Relaxed structures from a DFT study of the etch step (*O)2SiF2 + PF5(g) → (*O)SiF3 + *OPF4 (PF5 breaking the Si-O back bond; once the site has reacted with 1 HF) on α-cristobalite SiO2(101) with 4.9 single silanols per nm²

They can include metastable forms, forms that only their symmetry keeps from distorting, and reference structures, such as a clean host or a free molecule. Many lattices were held, and may come from another functional. Learned potentials proposed many of the starting structures, and made any amorphous part.

A slab (7 F, 16 H, 63 O, 1 P and 32 Si atoms), relaxed in r2SCAN+rVV10 with the first 40 atoms held:
119
Lattice="12.8567 0 0 -2.0524 12.6918 0 0 0 25" pbc="T T F"
H 7.08 2.814 6
H 3.353 5.987 6
H -0.375 9.16 6
H 8.755 12.333 6
H 1.73 0.184 6.474
H 10.859 3.357 6.474
H 7.132 6.53 6.474
H 3.405 9.703 6.474
O 5.86 1.102 7.332
O 2.133 4.275 7.332
O 11.262 7.448 7.332
O 7.535 10.621 7.332
Si 6.589 2.542 7.355
Si 2.862 5.715 7.355
Si -0.866 8.888 7.355
Si 8.264 12.061 7.355
Si 2.254 0.295 7.843
O 9.267 0.518 7.774
Si 11.383 3.467 7.843
O 5.539 3.691 7.774
Si 7.656 6.64 7.843
O 1.812 6.864 7.774
Si 3.929 9.813 7.843
O 10.941 10.037 7.774
O 0 2.816 7.898
O 9.129 5.989 7.898
O 5.402 9.162 7.898
O 1.675 12.335 7.898
Si 5.232 0.017 8.345
O 2.383 1.84 8.29
Si 1.505 3.19 8.345
O 11.512 5.013 8.29
Si 10.634 6.363 8.345
O 7.785 8.186 8.29
Si 6.907 9.536 8.345
O 4.058 11.358 8.29
O 7.806 2.577 8.414
O 4.078 5.75 8.414
O 0.351 8.923 8.414
O 9.481 12.096 8.414
Si 9.106 1.72 8.848
Si 10.779 11.238 8.848
O 10.408 2.672 8.868
Si 5.378 4.893 8.855
O 6.679 5.848 8.865
Si 1.649 8.066 8.855
O 2.953 9.022 8.864
O -0.771 12.191 8.864
O 1.529 3.854 9.812
O 10.617 7.027 9.818
O 6.975 10.142 9.829
O 5.297 0.608 9.855
O 8.897 1.109 10.338
O 5.182 4.313 10.349
O 10.566 10.663 10.336
O 1.442 7.521 10.361
H 5.362 11.912 10.73
O 0.051 2.22 11.221
Si 0.838 3.634 11.248
Si 4.587 0.461 11.298
O 9.089 5.48 11.275
Si 9.936 6.86 11.275
O 5.414 8.584 11.336
Si 6.244 9.974 11.259
O 5.198 11.216 11.379
O 1.767 11.734 11.351
O 3.541 1.677 11.516
O -0.178 4.845 11.562
O 8.965 8.104 11.613
Si 9.409 1.448 11.848
Si 5.65 4.528 11.888
Si 1.909 7.707 11.902
Si 11.056 10.911 11.858
O 10.859 0.802 12.112
O 9.556 3.034 12.071
O 7.117 3.901 12.127
O 3.378 7.083 12.119
O -0.337 10.259 12.067
O -1.649 12.486 12.183
Si 12.413 1.157 12.346
O 5.756 6.097 12.253
O 2.022 9.267 12.33
O 1.993 3.647 12.381
Si 8.655 4.351 12.357
O 11.122 6.828 12.375
Si 4.922 7.468 12.408
O 7.366 10.021 12.416
Si 1.191 10.65 12.404
O 5.686 0.603 12.473
Si 3.31 2.765 12.705
Si -0.431 5.945 12.73
O 4.591 3.742 12.828
O 0.851 6.929 12.846
Si 8.726 9.209 12.79
O 9.995 10.211 12.844
O 8.34 0.784 12.853
Si 6.92 0.398 13.468
O -0.2 1.801 13.828
O 8.841 4.886 13.869
O 5.213 7.999 13.918
O 1.366 11.368 13.86
H 0.724 1.785 14.127
O 2.932 2.003 14.096
O -0.787 5.201 14.131
H 5.001 8.913 14.129
F 4.895 11.638 14.091
H 9.734 5.098 14.17
H 3.395 1.187 14.315
H -0.441 4.312 14.274
O 8.599 8.544 14.254
H 7.795 8.048 14.446
H 1.279 10.82 14.644
F 6.658 1.342 14.705
F 8.401 12.16 14.657
F 10.014 1.567 15.211
P 10.379 0.296 16.004
F 9.796 12.619 16.302
F 7.189 12.075 16.503
F 10.321 1.118 17.353

A slab (7 F, 16 H, 63 O, 1 P and 32 Si atoms), relaxed in r2SCAN+rVV10 with the first 40 atoms held:
119
Lattice="12.8567 0 0 -2.0524 12.6918 0 0 0 25" pbc="T T F"
H 7.08 2.814 6
H 3.353 5.987 6
H -0.375 9.16 6
H 8.755 12.333 6
H 1.73 0.184 6.474
H 10.859 3.357 6.474
H 7.132 6.53 6.474
H 3.405 9.703 6.474
O 5.86 1.102 7.332
O 2.133 4.275 7.332
O 11.262 7.448 7.332
O 7.535 10.621 7.332
Si 6.589 2.542 7.355
Si 2.862 5.715 7.355
Si -0.866 8.888 7.355
Si 8.264 12.061 7.355
Si 2.254 0.295 7.843
O 9.267 0.518 7.774
Si 11.383 3.467 7.843
O 5.539 3.691 7.774
Si 7.656 6.64 7.843
O 1.812 6.864 7.774
Si 3.929 9.813 7.843
O 10.941 10.037 7.774
O 0 2.816 7.898
O 9.129 5.989 7.898
O 5.402 9.162 7.898
O 1.675 12.335 7.898
Si 5.232 0.017 8.345
O 2.383 1.84 8.29
Si 1.505 3.19 8.345
O 11.512 5.013 8.29
Si 10.634 6.363 8.345
O 7.785 8.186 8.29
Si 6.907 9.536 8.345
O 4.058 11.358 8.29
O 7.806 2.577 8.414
O 4.078 5.75 8.414
O 0.351 8.923 8.414
O 9.481 12.096 8.414
Si 10.772 11.238 8.845
Si 9.104 1.717 8.852
O 10.411 2.663 8.863
Si 5.375 4.893 8.851
O 6.678 5.846 8.863
Si 1.647 8.06 8.851
O 2.949 9.021 8.867
O -0.771 12.182 8.864
O 1.604 3.922 9.776
O 10.683 7.069 9.795
O 6.951 10.134 9.84
O 5.272 0.545 9.895
O 5.176 4.293 10.337
O 1.431 7.451 10.332
O 10.477 10.69 10.33
O 8.924 1.145 10.375
O 0.372 2.141 11.14
Si 1 3.625 11.232
O 9.038 5.611 11.166
Si 9.996 6.909 11.244
O 1.596 11.615 11.191
H 5.411 11.953 11.176
Si 4.499 0.296 11.295
O 5.451 8.489 11.306
Si 6.245 9.899 11.276
O 5.158 11.083 11.512
O 3.572 1.578 11.607
O -0.118 4.725 11.591
O 9.103 8.194 11.605
Si 9.643 1.62 11.756
O 9.779 3.222 11.829
Si 5.741 4.469 11.847
Si 11.008 10.879 11.84
O 11.075 0.918 11.917
Si 1.905 7.626 11.869
O 7.235 3.878 11.97
O -0.458 10.06 11.953
O 3.388 7.035 12.075
Si 8.739 4.415 12.21
O -1.523 12.425 12.181
Si 12.628 1.153 12.272
O 2.176 3.692 12.34
O 5.785 6.029 12.259
O 11.159 6.729 12.35
O 1.948 9.196 12.259
Si 1.047 10.528 12.264
Si 4.934 7.391 12.389
O 7.362 9.954 12.435
O 5.528 0.162 12.569
Si 3.421 2.742 12.738
Si -0.402 5.846 12.73
O 4.775 3.613 12.825
O 0.879 6.832 12.834
Si 8.75 9.216 12.819
O 9.943 10.307 12.898
O 8.703 1.155 13.002
O -0.044 1.847 13.732
O 8.898 4.898 13.741
O 1.137 11.337 13.683
O 5.192 7.922 13.902
Si 3.834 12.053 13.896
F 3.622 10.49 13.95
H 0.846 1.798 14.116
H 9.787 5.037 14.095
O -0.771 5.114 14.134
O 2.999 2.099 14.171
H -0.483 4.199 14.246
H 4.781 8.755 14.156
O 8.657 8.493 14.255
F 5.363 12.121 14.283
F 10.047 0.069 14.459
H 7.851 8.011 14.467
H 0.909 10.869 14.491
P 8.975 1.23 14.584
H 3.607 1.497 14.615
F 7.634 2.067 14.725
F 9.97 2.389 14.793
F 5.136 0.028 15.114
F 8.719 0.728 16.049

A slab (7 F, 16 H, 63 O, 1 P and 32 Si atoms), relaxed in r2SCAN+rVV10 with the first 40 atoms held:
119
Lattice="12.8567 0 0 -2.0524 12.6918 0 0 0 25" pbc="T T F"
H 7.08 2.814 6
H 3.353 5.987 6
H -0.375 9.16 6
H 8.755 12.333 6
H 1.73 0.184 6.474
H 10.859 3.357 6.474
H 7.132 6.53 6.474
H 3.405 9.703 6.474
O 5.86 1.102 7.332
O 2.133 4.275 7.332
O 11.262 7.448 7.332
O 7.535 10.621 7.332
Si 6.589 2.542 7.355
Si 2.862 5.715 7.355
Si -0.866 8.888 7.355
Si 8.264 12.061 7.355
Si 2.254 0.295 7.843
O 9.267 0.518 7.774
Si 11.383 3.467 7.843
O 5.539 3.691 7.774
Si 7.656 6.64 7.843
O 1.812 6.864 7.774
Si 3.929 9.813 7.843
O 10.941 10.037 7.774
O 0 2.816 7.898
O 9.129 5.989 7.898
O 5.402 9.162 7.898
O 1.675 12.335 7.898
Si 5.232 0.017 8.345
O 2.383 1.84 8.29
Si 1.505 3.19 8.345
O 11.512 5.013 8.29
Si 10.634 6.363 8.345
O 7.785 8.186 8.29
Si 6.907 9.536 8.345
O 4.058 11.358 8.29
O 7.806 2.577 8.414
O 4.078 5.75 8.414
O 0.351 8.923 8.414
O 9.481 12.096 8.414
Si 10.779 11.236 8.845
Si 9.107 1.72 8.852
O 10.411 2.673 8.869
Si 5.375 4.891 8.856
O 6.68 5.844 8.864
Si 1.651 8.066 8.853
O 2.953 9.024 8.863
O -0.774 12.193 8.866
O 5.299 0.621 9.847
O 1.495 3.868 9.806
O 10.647 7.015 9.822
O 6.964 10.141 9.834
O 5.161 4.306 10.346
O 10.569 10.642 10.329
O 8.92 1.131 10.353
O 1.45 7.512 10.352
H 5.305 11.851 10.828
O 9.087 5.464 11.249
Si 4.595 0.474 11.294
O 0.088 2.244 11.287
Si 0.846 3.682 11.265
Si 9.965 6.825 11.27
O 5.52 8.494 11.349
Si 6.26 9.929 11.276
O 1.779 11.746 11.339
O 5.172 11.122 11.447
O 3.528 1.674 11.51
O -0.185 4.867 11.605
O 8.979 8.067 11.591
Si 11.094 10.879 11.839
Si 9.423 1.45 11.871
Si 5.661 4.488 11.879
Si 1.942 7.716 11.884
O -0.298 10.241 12.036
O 10.88 0.792 12.118
O 9.583 3.031 12.13
O 7.136 3.852 12.057
O 3.4 7.058 12.078
O -1.624 12.463 12.142
Si 12.434 1.116 12.313
O 2.042 3.712 12.345
Si 8.657 4.339 12.335
O 5.78 6.046 12.278
O 2.077 9.279 12.284
O 5.71 0.634 12.445
O 11.113 6.795 12.404
Si 4.934 7.422 12.422
O 7.416 10.009 12.409
Si 1.231 10.646 12.389
Si 3.307 2.772 12.69
Si 8.766 9.181 12.745
O 4.628 3.687 12.839
Si -0.395 5.977 12.787
O 0.868 6.983 12.834
O 10.038 10.175 12.838
O 8.354 0.771 12.858
Si 6.91 0.533 13.501
O -0.093 1.725 13.843
O 8.927 4.875 13.841
O 1.369 11.361 13.846
O 5.012 8.005 13.927
H 0.862 1.888 14.035
O 2.812 2.021 14.056
H 8.656 5.768 14.08
O -0.499 5.312 14.249
O 8.555 8.378 14.151
H 3.242 1.208 14.345
H 5.862 8.293 14.273
F 4.827 11.851 14.26
H 11.595 4.774 14.483
F 6.646 1.642 14.587
H 1.399 10.809 14.632
F 9.567 12.489 14.816
F 10.56 1.767 14.863
H 8.883 8.786 14.958
P 11.87 1.191 15.556
F 0.47 0.691 15.958
F 12.257 2.655 16.017
F 11.183 0.772 16.886

A slab (7 F, 16 H, 63 O, 1 P and 32 Si atoms), relaxed in r2SCAN+rVV10 with the first 40 atoms held:
119
Lattice="12.8567 0 0 -2.0524 12.6918 0 0 0 25" pbc="T T F"
H 7.08 2.814 6
H 3.353 5.987 6
H -0.375 9.16 6
H 8.755 12.333 6
H 1.73 0.184 6.474
H 10.859 3.357 6.474
H 7.132 6.53 6.474
H 3.405 9.703 6.474
O 5.86 1.102 7.332
O 2.133 4.275 7.332
O 11.262 7.448 7.332
O 7.535 10.621 7.332
Si 6.589 2.542 7.355
Si 2.862 5.715 7.355
Si -0.866 8.888 7.355
Si 8.264 12.061 7.355
Si 2.254 0.295 7.843
O 9.267 0.518 7.774
Si 11.383 3.467 7.843
O 5.539 3.691 7.774
Si 7.656 6.64 7.843
O 1.812 6.864 7.774
Si 3.929 9.813 7.843
O 10.941 10.037 7.774
O 0 2.816 7.898
O 9.129 5.989 7.898
O 5.402 9.162 7.898
O 1.675 12.335 7.898
Si 5.232 0.017 8.345
O 2.383 1.84 8.29
Si 1.505 3.19 8.345
O 11.512 5.013 8.29
Si 10.634 6.363 8.345
O 7.785 8.186 8.29
Si 6.907 9.536 8.345
O 4.058 11.358 8.29
O 7.806 2.577 8.414
O 4.078 5.75 8.414
O 0.351 8.923 8.414
O 9.481 12.096 8.414
Si 9.107 1.72 8.851
O 10.409 2.673 8.867
Si 5.378 4.893 8.851
O 6.679 5.848 8.862
Si 1.65 8.066 8.854
O 2.952 9.024 8.864
Si 10.779 11.236 8.851
O -0.773 12.191 8.864
O 1.514 3.853 9.814
O 10.655 7.039 9.809
O 6.953 10.148 9.829
O 5.282 0.617 9.851
O 5.183 4.3 10.339
O 10.568 10.657 10.342
O 8.915 1.128 10.353
O 1.451 7.504 10.355
H 5.358 11.952 10.762
O 0.026 2.239 11.244
O 9.051 5.51 11.194
Si 9.929 6.87 11.235
Si 4.558 0.494 11.291
Si 0.818 3.651 11.251
Si 6.222 9.998 11.265
O 5.415 8.601 11.359
O 5.184 11.243 11.394
O 1.718 11.78 11.357
O 3.52 1.723 11.497
O 8.966 8.126 11.54
O -0.195 4.869 11.559
Si 9.399 1.5 11.867
Si 5.643 4.557 11.873
Si 1.903 7.723 11.897
Si 11.038 10.91 11.871
O 9.557 3.092 12.055
O 7.113 3.939 12.137
O -0.35 10.289 12.107
O 10.834 0.846 12.195
O 5.755 6.129 12.196
O 3.363 7.097 12.153
O -1.695 12.489 12.184
Si 8.649 4.406 12.314
O 2.014 9.291 12.276
Si 12.402 1.175 12.374
O 1.972 3.677 12.386
O 11.076 6.827 12.378
Si 4.906 7.488 12.43
O 7.371 10.065 12.402
Si 1.189 10.669 12.413
O 5.658 0.659 12.46
Si 3.3 2.805 12.694
Si -0.453 5.97 12.724
Si 8.695 9.195 12.734
O 4.58 3.783 12.819
O 0.819 6.966 12.833
O 9.971 10.189 12.85
O 8.306 0.875 12.868
Si 6.877 0.528 13.486
O 8.901 5.047 13.787
O -0.154 1.799 13.852
O 5.065 8.031 13.943
O 1.4 11.331 13.887
H 0.78 1.795 14.118
O 2.931 2.047 14.09
O -0.812 5.237 14.133
O 8.362 8.42 14.123
H 9.78 4.909 14.167
H 5.951 8.262 14.249
F 4.847 11.807 14.176
H 8.729 7.538 14.255
H 3.474 1.304 14.374
H -0.348 4.426 14.368
H 1.728 10.759 14.586
F 6.585 1.551 14.652
F 9.968 2.586 14.989
F 10.519 0.467 15.212
P 10.568 1.687 16.154
F 11.705 2.722 16.329
F 9.32 1.914 17.02
F 11.24 0.789 17.265

A slab (7 F, 16 H, 63 O, 1 P and 32 Si atoms), relaxed in r2SCAN+rVV10 with the first 40 atoms held:
119
Lattice="12.8567 0 0 -2.0524 12.6918 0 0 0 25" pbc="T T F"
H 7.08 2.814 6
H 3.353 5.987 6
H -0.375 9.16 6
H 8.755 12.333 6
H 1.73 0.184 6.474
H 10.859 3.357 6.474
H 7.132 6.53 6.474
H 3.405 9.703 6.474
O 5.86 1.102 7.332
O 2.133 4.275 7.332
O 11.262 7.448 7.332
O 7.535 10.621 7.332
Si 6.589 2.542 7.355
Si 2.862 5.715 7.355
Si -0.866 8.888 7.355
Si 8.264 12.061 7.355
Si 2.254 0.295 7.843
O 9.267 0.518 7.774
Si 11.383 3.467 7.843
O 5.539 3.691 7.774
Si 7.656 6.64 7.843
O 1.812 6.864 7.774
Si 3.929 9.813 7.843
O 10.941 10.037 7.774
O 0 2.816 7.898
O 9.129 5.989 7.898
O 5.402 9.162 7.898
O 1.675 12.335 7.898
Si 5.232 0.017 8.345
O 2.383 1.84 8.29
Si 1.505 3.19 8.345
O 11.512 5.013 8.29
Si 10.634 6.363 8.345
O 7.785 8.186 8.29
Si 6.907 9.536 8.345
O 4.058 11.358 8.29
O 7.806 2.577 8.414
O 4.078 5.75 8.414
O 0.351 8.923 8.414
O 9.481 12.096 8.414
Si 9.107 1.72 8.851
O 10.408 2.672 8.867
Si 5.379 4.894 8.854
O 6.679 5.849 8.862
Si 1.647 8.065 8.853
O 2.953 9.02 8.865
Si 10.78 11.238 8.851
O -0.771 12.191 8.864
O 1.528 3.853 9.812
O 10.654 7.035 9.811
O 6.951 10.138 9.834
O 5.286 0.613 9.853
O 5.201 4.312 10.35
O 1.411 7.5 10.345
O 10.572 10.674 10.346
O 8.908 1.13 10.353
H 5.351 11.917 10.793
O 0.042 2.215 11.215
Si 0.831 3.629 11.243
O 9.078 5.487 11.207
Si 9.947 6.853 11.244
Si 4.576 0.474 11.299
Si 6.241 9.97 11.28
O 5.442 8.57 11.38
O 5.199 11.209 11.432
O 1.761 11.746 11.365
O 3.525 1.687 11.517
O -0.192 4.838 11.551
O 8.982 8.1 11.572
Si 9.414 1.481 11.863
Si 5.656 4.548 11.891
Si 1.899 7.688 11.879
Si 11.061 10.919 11.871
O 9.576 3.07 12.079
O 3.362 7.041 12.053
O -0.33 10.281 12.084
O 10.85 0.82 12.161
O 7.13 3.934 12.156
O -1.665 12.492 12.212
Si 8.67 4.388 12.331
O 5.757 6.113 12.254
O 2.021 9.249 12.283
Si 12.412 1.173 12.366
O 1.983 3.654 12.38
O 11.1 6.808 12.38
Si 4.877 7.463 12.428
O 7.395 10.032 12.409
Si 1.212 10.638 12.412
O 5.689 0.642 12.455
Si 3.307 2.783 12.703
Si -0.439 5.934 12.721
O 4.594 3.753 12.819
O 0.838 6.921 12.835
Si 8.733 9.187 12.753
O 9.995 10.198 12.847
O 8.334 0.86 12.882
Si 6.895 0.547 13.497
O -0.186 1.851 13.824
O 8.937 5.011 13.809
O 4.882 8.012 13.941
O 1.413 11.295 13.889
O 2.937 2.047 14.108
H 9.855 4.988 14.12
O -0.81 5.182 14.118
H 0.724 1.793 14.153
O 8.477 8.454 14.179
F 4.865 11.852 14.24
H -0.411 4.32 14.289
H 8.725 7.527 14.273
H 5.656 8.436 14.326
H 3.492 1.325 14.419
F 6.591 1.609 14.625
H 1.683 10.711 14.603
F 7.764 11.215 15.023
F 6.252 9.777 15.766
P 7.344 10.729 16.422
F 7.991 9.505 17.096
F 8.437 11.667 17.076
F 6.229 11.489 17.163

A slab (7 F, 16 H, 63 O, 1 P and 32 Si atoms), relaxed in r2SCAN+rVV10 with the first 40 atoms held:
119
Lattice="12.8567 0 0 -2.0524 12.6918 0 0 0 25" pbc="T T F"
H 7.08 2.814 6
H 3.353 5.987 6
H -0.375 9.16 6
H 8.755 12.333 6
H 1.73 0.184 6.474
H 10.859 3.357 6.474
H 7.132 6.53 6.474
H 3.405 9.703 6.474
O 5.86 1.102 7.332
O 2.133 4.275 7.332
O 11.262 7.448 7.332
O 7.535 10.621 7.332
Si 6.589 2.542 7.355
Si 2.862 5.715 7.355
Si -0.866 8.888 7.355
Si 8.264 12.061 7.355
Si 2.254 0.295 7.843
O 9.267 0.518 7.774
Si 11.383 3.467 7.843
O 5.539 3.691 7.774
Si 7.656 6.64 7.843
O 1.812 6.864 7.774
Si 3.929 9.813 7.843
O 10.941 10.037 7.774
O 0 2.816 7.898
O 9.129 5.989 7.898
O 5.402 9.162 7.898
O 1.675 12.335 7.898
Si 5.232 0.017 8.345
O 2.383 1.84 8.29
Si 1.505 3.19 8.345
O 11.512 5.013 8.29
Si 10.634 6.363 8.345
O 7.785 8.186 8.29
Si 6.907 9.536 8.345
O 4.058 11.358 8.29
O 7.806 2.577 8.414
O 4.078 5.75 8.414
O 0.351 8.923 8.414
O 9.481 12.096 8.414
Si 9.103 1.719 8.849
Si 10.779 11.238 8.847
O 10.408 2.668 8.869
Si 5.379 4.894 8.851
O 6.679 5.85 8.863
Si 1.649 8.066 8.854
O 2.953 9.022 8.864
O -0.771 12.19 8.865
O 1.536 3.85 9.815
O 10.626 7.033 9.815
O 6.983 10.144 9.827
O 5.286 0.611 9.855
O 8.876 1.11 10.34
O 5.194 4.31 10.344
O 10.561 10.663 10.335
O 1.447 7.507 10.356
H 5.415 11.95 10.749
O 0.073 2.204 11.221
Si 4.613 0.468 11.319
Si 0.854 3.621 11.254
O 9.116 5.468 11.26
Si 9.954 6.852 11.272
O 5.415 8.613 11.348
Si 6.263 9.99 11.263
O 5.238 11.247 11.389
O 1.812 11.733 11.396
O 3.567 1.681 11.558
O -0.168 4.827 11.571
O 8.969 8.081 11.622
Si 9.42 1.445 11.84
Si 5.678 4.545 11.874
Si 1.927 7.697 11.893
Si 11.075 10.896 11.851
O -0.316 10.246 12.029
O 10.867 0.779 12.059
O 9.584 3.03 12.06
O 7.141 3.908 12.118
O 3.399 7.073 12.102
O 5.794 6.119 12.219
O -1.639 12.469 12.195
Si 12.416 1.138 12.331
Si 8.681 4.346 12.347
O 2.04 9.256 12.314
O 2.003 3.635 12.392
O 11.142 6.824 12.369
Si 4.937 7.473 12.399
O 7.399 10.028 12.408
Si 1.204 10.635 12.414
O 5.741 0.624 12.462
Si 3.341 2.791 12.729
Si -0.414 5.938 12.729
O 4.615 3.782 12.824
O 0.874 6.914 12.841
Si 8.745 9.198 12.787
O 10.029 10.178 12.841
O 8.381 0.807 12.893
Si 6.95 0.419 13.488
O -0.262 1.781 13.82
O 8.873 4.883 13.858
O 5.224 7.976 13.92
O 1.334 11.311 13.889
O -0.78 5.207 14.136
F 4.919 11.66 14.107
H 0.614 1.677 14.218
O 3.005 2.086 14.155
H 9.771 5.067 14.166
H 4.963 8.87 14.164
H -0.399 4.339 14.309
O 8.604 8.561 14.265
H 3.657 1.491 14.537
H 7.805 8.056 14.453
F 8.526 12.033 14.515
H 0.973 10.836 14.641
F 6.64 1.372 14.707
F 10.385 11.922 15.7
P 8.867 12.281 15.996
F 7.352 12.654 16.271
F 11.352 0.975 16.514
F 8.778 11.119 17

A slab (7 F, 16 H, 63 O, 1 P and 32 Si atoms), relaxed in r2SCAN+rVV10 with the first 40 atoms held:
119
Lattice="12.8567 0 0 -2.0524 12.6918 0 0 0 25" pbc="T T F"
H 7.08 2.814 6
H 3.353 5.987 6
H -0.375 9.16 6
H 8.755 12.333 6
H 1.73 0.184 6.474
H 10.859 3.357 6.474
H 7.132 6.53 6.474
H 3.405 9.703 6.474
O 5.86 1.102 7.332
O 2.133 4.275 7.332
O 11.262 7.448 7.332
O 7.535 10.621 7.332
Si 6.589 2.542 7.355
Si 2.862 5.715 7.355
Si -0.866 8.888 7.355
Si 8.264 12.061 7.355
Si 2.254 0.295 7.843
O 9.267 0.518 7.774
Si 11.383 3.467 7.843
O 5.539 3.691 7.774
Si 7.656 6.64 7.843
O 1.812 6.864 7.774
Si 3.929 9.813 7.843
O 10.941 10.037 7.774
O 0 2.816 7.898
O 9.129 5.989 7.898
O 5.402 9.162 7.898
O 1.675 12.335 7.898
Si 5.232 0.017 8.345
O 2.383 1.84 8.29
Si 1.505 3.19 8.345
O 11.512 5.013 8.29
Si 10.634 6.363 8.345
O 7.785 8.186 8.29
Si 6.907 9.536 8.345
O 4.058 11.358 8.29
O 7.806 2.577 8.414
O 4.078 5.75 8.414
O 0.351 8.923 8.414
O 9.481 12.096 8.414
Si 1.649 8.062 8.847
Si 10.775 11.238 8.842
Si 9.104 1.712 8.857
O 10.408 2.668 8.87
Si 5.376 4.894 8.853
O 6.682 5.844 8.865
O 2.95 9.022 8.868
O -0.772 12.188 8.865
O 1.57 3.969 9.748
O 10.669 7.024 9.816
O 6.935 10.163 9.826
O 5.243 0.587 9.885
O 5.189 4.305 10.349
O 1.434 7.46 10.329
O 10.526 10.656 10.321
O 8.941 1.115 10.373
O 0.455 2.121 11.109
Si 0.979 3.648 11.199
O 9.188 5.421 11.24
O 5.553 8.419 11.247
O 1.664 11.624 11.223
Si 4.476 0.357 11.29
Si 10.026 6.804 11.278
Si 6.282 9.869 11.275
O 3.482 1.601 11.59
O -0.176 4.698 11.591
O 9.05 8.027 11.645
O 5.14 10.961 11.633
O 11.177 0.849 11.818
Si 9.689 1.437 11.775
Si 11.103 10.817 11.818
H 5.46 11.852 11.815
Si 5.739 4.453 11.868
Si 1.962 7.602 11.851
O -0.341 10.033 11.923
O 7.22 3.836 12.017
O 3.446 6.995 12.003
O 9.685 3.006 12.064
Si -0.141 1.111 12.228
O -1.454 12.369 12.171
O 2.18 3.814 12.264
Si 8.739 4.297 12.314
O 5.811 5.999 12.321
O 2.067 9.167 12.272
Si 1.159 10.499 12.274
O 11.211 6.748 12.376
Si 4.977 7.381 12.354
O 7.465 9.944 12.367
O 5.486 0.34 12.585
Si 3.353 2.798 12.695
Si -0.365 5.838 12.74
O 4.755 3.585 12.825
O 0.943 6.794 12.813
Si 8.802 9.144 12.798
O 10.062 10.159 12.849
O 8.899 0.549 12.952
O 0.03 1.817 13.679
O 1.266 11.247 13.719
O 8.859 4.83 13.832
O 5.185 7.994 13.846
H 0.947 1.868 14.01
H 4.893 8.897 14.013
Si 5.695 0.042 14.134
O 2.805 2.233 14.118
H 9.741 4.988 14.193
O -0.705 5.118 14.156
H -0.424 4.201 14.265
O 8.66 8.51 14.274
P 9.494 0.236 14.401
F 10.231 1.658 14.429
F 6.604 11.584 14.449
F 8.783 12.172 14.419
H 7.838 8.053 14.482
H 1.096 10.74 14.517
F 3.992 11.244 14.463
F 6.839 0.995 14.629
H 3.33 1.607 14.631
F 4.513 0.452 15.109
F 9.008 0.542 15.843

A slab (7 F, 16 H, 63 O, 1 P and 32 Si atoms), relaxed in r2SCAN+rVV10 with the first 40 atoms held:
119
Lattice="12.8567 0 0 -2.0524 12.6918 0 0 0 25" pbc="T T F"
H 7.08 2.814 6
H 3.353 5.987 6
H -0.375 9.16 6
H 8.755 12.333 6
H 1.73 0.184 6.474
H 10.859 3.357 6.474
H 7.132 6.53 6.474
H 3.405 9.703 6.474
O 5.86 1.102 7.332
O 2.133 4.275 7.332
O 11.262 7.448 7.332
O 7.535 10.621 7.332
Si 6.589 2.542 7.355
Si 2.862 5.715 7.355
Si -0.866 8.888 7.355
Si 8.264 12.061 7.355
Si 2.254 0.295 7.843
O 9.267 0.518 7.774
Si 11.383 3.467 7.843
O 5.539 3.691 7.774
Si 7.656 6.64 7.843
O 1.812 6.864 7.774
Si 3.929 9.813 7.843
O 10.941 10.037 7.774
O 0 2.816 7.898
O 9.129 5.989 7.898
O 5.402 9.162 7.898
O 1.675 12.335 7.898
Si 5.232 0.017 8.345
O 2.383 1.84 8.29
Si 1.505 3.19 8.345
O 11.512 5.013 8.29
Si 10.634 6.363 8.345
O 7.785 8.186 8.29
Si 6.907 9.536 8.345
O 4.058 11.358 8.29
O 7.806 2.577 8.414
O 4.078 5.75 8.414
O 0.351 8.923 8.414
O 9.481 12.096 8.414
Si 5.376 4.892 8.849
Si 10.77 11.237 8.849
Si 9.104 1.718 8.851
O 10.411 2.665 8.865
O 6.678 5.847 8.861
Si 1.649 8.06 8.855
O 2.95 9.023 8.866
O -0.772 12.181 8.866
O 1.588 3.912 9.782
O 10.708 7.079 9.786
O 6.941 10.142 9.836
O 5.265 0.554 9.891
O 5.188 4.275 10.329
O 1.46 7.452 10.341
O 10.455 10.695 10.334
O 8.92 1.161 10.379
O 9.035 5.608 11.108
H 5.414 12.006 11.139
O 0.349 2.147 11.175
Si 0.98 3.633 11.241
Si 9.987 6.909 11.21
O 1.569 11.663 11.217
Si 4.49 0.335 11.297
O 5.438 8.533 11.331
Si 6.222 9.943 11.272
O 9.069 8.182 11.549
O 5.154 11.145 11.488
O 3.571 1.63 11.587
O -0.137 4.744 11.589
Si 9.617 1.636 11.772
Si 5.73 4.5 11.841
O 9.764 3.239 11.857
Si 1.903 7.659 11.888
O -0.475 10.076 11.943
Si 10.98 10.87 11.85
O 11.045 0.937 11.958
O 7.228 3.92 12.013
Si 8.738 4.451 12.197
O 5.781 6.07 12.189
O 3.381 7.083 12.156
O -1.579 12.416 12.213
Si 12.601 1.158 12.306
O 11.126 6.749 12.346
O 1.921 9.232 12.251
Si 1.022 10.562 12.278
O 2.153 3.718 12.35
Si 4.936 7.432 12.421
O 7.361 10.011 12.417
O 5.522 0.227 12.567
Si 3.411 2.776 12.734
Si -0.422 5.873 12.718
O 4.753 3.667 12.828
O 0.852 6.861 12.829
Si 8.704 9.19 12.765
O 9.927 10.244 12.902
O 8.652 1.177 12.998
O 8.975 5.039 13.694
O 1.069 11.354 13.705
O -0.055 1.844 13.768
O 5.133 7.965 13.931
F 3.563 10.554 13.901
Si 3.815 12.096 13.889
H 0.841 1.793 14.137
H 9.872 4.952 14.054
O -0.818 5.147 14.123
O 8.386 8.365 14.127
O 2.998 2.115 14.161
H 8.75 7.477 14.223
H 6.034 8.142 14.231
H -0.446 4.272 14.291
F 5.342 12.154 14.298
F 9.963 0.1 14.491
H 0.985 10.837 14.512
P 8.889 1.258 14.587
H 3.603 1.497 14.587
F 7.534 2.079 14.696
F 9.871 2.435 14.784
F 5.112 0.085 15.1
F 8.642 0.807 16.071
